Relaxed crystal structures

Ca16Ge16PN31 (C2), relaxed in r2SCANh:
{"group": "C2", "cell": {"a": 18.12, "b": 10.817, "c": 10.856, "beta": 126.43}, "sites": [["Ca", "4c", 0.0448, 0, 0.9175], ["Ca", "4c", 0.0617, 0.0024, 0.4409], ["Ca", "4c", 0.0749, 0.4987, 0.4479], ["Ca", "4c", 0.0948, 0.5272, 0.9561], ["Ca", "4c", 0.1784, 0.249, 0.059], ["Ca", "4c", 0.1877, 0.7563, 0.5611], ["Ca", "4c", 0.1982, 0.2442, 0.5785], ["Ca", "4c", 0.2009, 0.7688, 0.0699], ["Ge", "4c", 0.0603, 0.7519, 0.6867], ["Ge", "4c", 0.0627, 0.2556, 0.6837], ["Ge", "4c", 0.0649, 0.748, 0.1895], ["Ge", "4c", 0.0716, 0.2473, 0.2119], ["Ge", "4c", 0.1835, 0.0027, 0.8118], ["Ge", "4c", 0.1858, 0.9994, 0.3123], ["Ge", "4c", 0.189, 0.5058, 0.8094], ["Ge", "4c", 0.1929, 0.5005, 0.3171], ["P", "2a", 0, 0.3632, 0], ["N", "2a", 0, 0.8273, 0], ["N", "2b", 0, 0.3428, 0.5], ["N", "2b", 0, 0.8351, 0.5], ["N", "4c", 0.0031, 0.1694, 0.2628], ["N", "4c", 0.0042, 0.6631, 0.2559], ["N", "4c", 0.1177, 0.1177, 0.1613], ["N", "4c", 0.1179, 0.8808, 0.8303], ["N", "4c", 0.1188, 0.8792, 0.3287], ["N", "4c", 0.1239, 0.1272, 0.6653], ["N", "4c", 0.1273, 0.6317, 0.6687], ["N", "4c", 0.1336, 0.373, 0.8385], ["N", "4c", 0.1429, 0.6384, 0.1856], ["N", "4c", 0.1455, 0.3663, 0.3593], ["N", "4c", 0.2462, 0.4207, 0.7404], ["N", "4c", 0.2475, 0.9178, 0.7526], ["N", "4c", 0.2491, 0.0843, 0.4962], ["N", "4c", 0.2489, 0.5873, 0.9993]]}

Ca16TiGe15N32 (I-4), relaxed in r2SCANh:
{"group": "I-4", "cell": {"a": 10.804, "c": 14.411}, "sites": [["Ca", "2a", 0, 0, 0], ["Ca", "2b", 0, 0, 0.5], ["Ca", "4f", 0, 0.5, 0.0095], ["Ca", "8g", 0.0003, 0.252, 0.6295], ["Ca", "8g", 0.0013, 0.7542, 0.1174], ["Ca", "8g", 0.2463, 0.2531, 0.2478], ["Ti", "2c", 0, 0.5, 0.25], ["Ge", "2d", 0, 0.5, 0.75], ["Ge", "4e", 0, 0, 0.2479], ["Ge", "8g", 0.0003, 0.7487, 0.8759], ["Ge", "8g", 0.0023, 0.2473, 0.3756], ["Ge", "8g", 0.2485, 0.7514, 0.499], ["N", "8g", 0.083, 0.8749, 0.3107], ["N", "8g", 0.0846, 0.3715, 0.809], ["N", "8g", 0.0848, 0.8754, 0.8151], ["N", "8g", 0.0873, 0.3771, 0.3193], ["N", "8g", 0.1221, 0.1682, 0.9421], ["N", "8g", 0.1239, 0.6628, 0.9395], ["N", "8g", 0.1263, 0.6679, 0.4336], ["N", "8g", 0.1266, 0.1615, 0.4377]]}

Ca16SnGe15N32 (I-4), relaxed in r2SCANh:
{"group": "I-4", "cell": {"a": 10.827, "c": 14.443}, "sites": [["Ca", "2a", 0, 0, 0], ["Ca", "2b", 0, 0, 0.5], ["Ca", "4f", 0, 0.5, 0.5025], ["Ca", "8g", 0.0025, 0.2479, 0.6246], ["Ca", "8g", 0.0041, 0.2452, 0.1178], ["Ca", "8g", 0.2488, 0.7499, 0.74], ["Sn", "2c", 0, 0.5, 0.25], ["Ge", "2d", 0, 0.5, 0.75], ["Ge", "4e", 0, 0, 0.2501], ["Ge", "8g", 0.0006, 0.7498, 0.8754], ["Ge", "8g", 0.0051, 0.7535, 0.377], ["Ge", "8g", 0.2473, 0.2508, 0.4968], ["N", "8g", 0.082, 0.1234, 0.3146], ["N", "8g", 0.0828, 0.1235, 0.8143], ["N", "8g", 0.0852, 0.6254, 0.8124], ["N", "8g", 0.0975, 0.6332, 0.318], ["N", "8g", 0.1207, 0.831, 0.9445], ["N", "8g", 0.1227, 0.3357, 0.4333], ["N", "8g", 0.1254, 0.8377, 0.4435], ["N", "8g", 0.1275, 0.3345, 0.9347]]}

Ca15MgGe16N32 (I-4), relaxed in r2SCANh:
{"group": "I-4", "cell": {"a": 10.735, "c": 14.423}, "sites": [["Ca", "2a", 0, 0, 0], ["Ca", "4f", 0, 0.5, 0.0095], ["Ca", "8g", 0.0007, 0.2417, 0.3864], ["Ca", "8g", 0.0015, 0.2528, 0.8671], ["Ca", "8g", 0.245, 0.2549, 0.2455], ["Mg", "2b", 0, 0, 0.5], ["Ge", "2c", 0, 0.5, 0.25], ["Ge", "2d", 0, 0.5, 0.75], ["Ge", "4e", 0, 0, 0.2498], ["Ge", "8g", 0.0024, 0.2484, 0.6235], ["Ge", "8g", 0.0034, 0.7495, 0.1256], ["Ge", "8g", 0.2487, 0.7501, 0.4983], ["N", "8g", 0.0831, 0.1249, 0.1865], ["N", "8g", 0.0837, 0.6316, 0.6913], ["N", "8g", 0.0857, 0.1253, 0.6888], ["N", "8g", 0.0883, 0.619, 0.1826], ["N", "8g", 0.1114, 0.8384, 0.55], ["N", "8g", 0.1252, 0.3373, 0.5616], ["N", "8g", 0.1263, 0.3337, 0.0664], ["N", "8g", 0.1309, 0.835, 0.0656]]}

SrCa15Ge16N32 (I-4), relaxed in r2SCANh:
{"group": "I-4", "cell": {"a": 10.829, "c": 14.341}, "sites": [["Sr", "2a", 0, 0, 0], ["Ca", "2b", 0, 0, 0.5], ["Ca", "4f", 0, 0.5, 0.0092], ["Ca", "8g", 0.0009, 0.2471, 0.3827], ["Ca", "8g", 0.0016, 0.2557, 0.8641], ["Ca", "8g", 0.2453, 0.2532, 0.2466], ["Ge", "2c", 0, 0.5, 0.25], ["Ge", "2d", 0, 0.5, 0.75], ["Ge", "4e", 0, 0, 0.2522], ["Ge", "8g", 0.0018, 0.2504, 0.1275], ["Ge", "8g", 0.0027, 0.7496, 0.6234], ["Ge", "8g", 0.2486, 0.7504, 0.9988], ["N", "8g", 0.0814, 0.3696, 0.692], ["N", "8g", 0.0839, 0.8743, 0.1897], ["N", "8g", 0.0857, 0.3809, 0.1837], ["N", "8g", 0.086, 0.8753, 0.6857], ["N", "8g", 0.1205, 0.1672, 0.5582], ["N", "8g", 0.1249, 0.6629, 0.559], ["N", "8g", 0.1248, 0.6689, 0.0643], ["N", "8g", 0.1345, 0.1664, 0.0739]]}

Ca16HfGe15N32 (I-4), relaxed in r2SCANh:
{"group": "I-4", "cell": {"a": 10.811, "c": 14.527}, "sites": [["Ca", "2a", 0, 0, 0], ["Ca", "2b", 0, 0, 0.5], ["Ca", "4f", 0, 0.5, 0.0042], ["Ca", "8g", 0.0017, 0.2496, 0.6294], ["Ca", "8g", 0.0045, 0.2426, 0.1124], ["Ca", "8g", 0.2465, 0.2526, 0.2595], ["Hf", "2c", 0, 0.5, 0.25], ["Ge", "2d", 0, 0.5, 0.75], ["Ge", "4e", 0, 0, 0.2486], ["Ge", "8g", 0.0002, 0.2512, 0.876], ["Ge", "8g", 0.0068, 0.7544, 0.377], ["Ge", "8g", 0.2461, 0.25, 0.4964], ["N", "8g", 0.0806, 0.124, 0.3131], ["N", "8g", 0.0833, 0.1235, 0.8158], ["N", "8g", 0.0848, 0.6283, 0.8097], ["N", "8g", 0.0968, 0.6284, 0.3222], ["N", "8g", 0.1187, 0.8288, 0.9471], ["N", "8g", 0.1238, 0.334, 0.4304], ["N", "8g", 0.1268, 0.3364, 0.9366], ["N", "8g", 0.1273, 0.8404, 0.4422]]}

Ca16Ge15SiN32 (I-4), relaxed in r2SCANh:
{"group": "I-4", "cell": {"a": 10.784, "c": 14.293}, "sites": [["Ca", "2a", 0, 0, 0], ["Ca", "2b", 0, 0, 0.5], ["Ca", "4f", 0, 0.5, 0.5028], ["Ca", "8g", 0.0019, 0.2515, 0.1267], ["Ca", "8g", 0.0021, 0.252, 0.627], ["Ca", "8g", 0.2481, 0.251, 0.7563], ["Ge", "2c", 0, 0.5, 0.25], ["Ge", "4e", 0, 0, 0.2505], ["Ge", "8g", 0.0006, 0.7499, 0.375], ["Ge", "8g", 0.0021, 0.7481, 0.8737], ["Ge", "8g", 0.249, 0.7494, 0.5016], ["Si", "2d", 0, 0.5, 0.75], ["N", "8g", 0.0773, 0.3809, 0.8104], ["N", "8g", 0.0845, 0.3745, 0.3118], ["N", "8g", 0.086, 0.8742, 0.3119], ["N", "8g", 0.0859, 0.8736, 0.8107], ["N", "8g", 0.1234, 0.6647, 0.4397], ["N", "8g", 0.1254, 0.1664, 0.9337], ["N", "8g", 0.1265, 0.1639, 0.4347], ["N", "8g", 0.126, 0.6662, 0.9393]]}

CaGeN2 (P212121), relaxed in r2SCANh:
{"group": "P2_12_12_1", "cell": {"a": 5.398, "b": 5.415, "c": 7.097}, "sites": [["Ca", "4a", 0.0291, 0.2451, 0.3749], ["Ge", "4a", 0.0026, 0.2622, 0.8749], ["N", "4a", 0.1683, 0.0303, 0.7289], ["N", "4a", 0.2404, 0.4168, 0.0222]]}
